Relaxed crystal structures

Cd2V2O7 (C2/m), relaxed in r2SCAN:
{"group": "C2/m", "cell": {"a": 7.05, "b": 9.024, "c": 4.992, "beta": 103.08}, "sites": [["Cd", "4h", 0, 0.3059, 0.5], ["V", "4i", 0.2267, 0, 0.9083], ["O", "2a", 0, 0, 0], ["O", "4i", 0.3948, 0, 0.2114], ["O", "8j", 0.2376, 0.1552, 0.7205]]}

Sr2V2O7 (P-1), relaxed in PBE0:
{"group": "P-1", "cell": {"a": 7.084, "b": 7.143, "c": 13.013, "alpha": 81.97, "beta": 86.85, "gamma": 90.17}, "sites": [["Sr", "2i", 0.0724, 0.344, 0.1551], ["Sr", "2i", 0.2509, 0.7164, 0.353], ["Sr", "2i", 0.333, 0.277, 0.8643], ["Sr", "2i", 0.3665, 0.8752, 0.6373], ["V", "2i", 0.1569, 0.8176, 0.0863], ["V", "2i", 0.1651, 0.1911, 0.4106], ["V", "2i", 0.2186, 0.3966, 0.6111], ["V", "2i", 0.4392, 0.796, 0.8879], ["O", "2i", 0.0091, 0.326, 0.9501], ["O", "2i", -0.0094, 0.1316, 0.3416], ["O", "2i", 0.0529, 0.9775, 0.1478], ["O", "2i", 0.0788, 0.2797, 0.5275], ["O", "2i", 0.0697, 0.4299, 0.71], ["O", "2i", 0.2988, 0.6793, 0.1638], ["O", "2i", 0.2991, 0.3533, 0.3374], ["O", "2i", 0.3007, 0.9242, 0.974], ["O", "2i", 0.3022, 0.6497, 0.8314], ["O", "2i", 0.3078, 0.0046, 0.4442], ["O", "2i", 0.3069, 0.5982, 0.5474], ["O", "2i", 0.391, 0.2557, 0.6601], ["O", "2i", 0.383, 0.3152, 0.0522], ["O", "2i", 0.4805, 0.0374, 0.2058]]}

RbLaV2O7 (Amm2), relaxed in r2SCAN:
{"group": "Amm2", "cell": {"a": 10.66, "b": 5.257, "c": 5.266}, "sites": [["La", "2a", 0, 0, 0.51], ["Rb", "2b", 0.5, 0, 0.5141], ["V", "4c", 0.21, 0, 0.0311], ["O", "2a", 0, 0, -0.0062], ["O", "4c", 0.3629, 0, 0.0083], ["O", "8f", 0.1776, 0.2515, 0.2444]]}

RbLaV2O7 (P63/mmc), relaxed in r2SCAN:
{"group": "P6_3/mmc", "cell": {"a": 5.958, "c": 15.502}, "sites": [["La", "2a", 0, 0, 0], ["Rb", "2b", 0, 0, 0.25], ["V", "4f", "1/3", "2/3", 0.1342], ["O", "2c", "1/3", "2/3", 0.25], ["O", "12k", 0.1785, 0.357, 0.1]]}
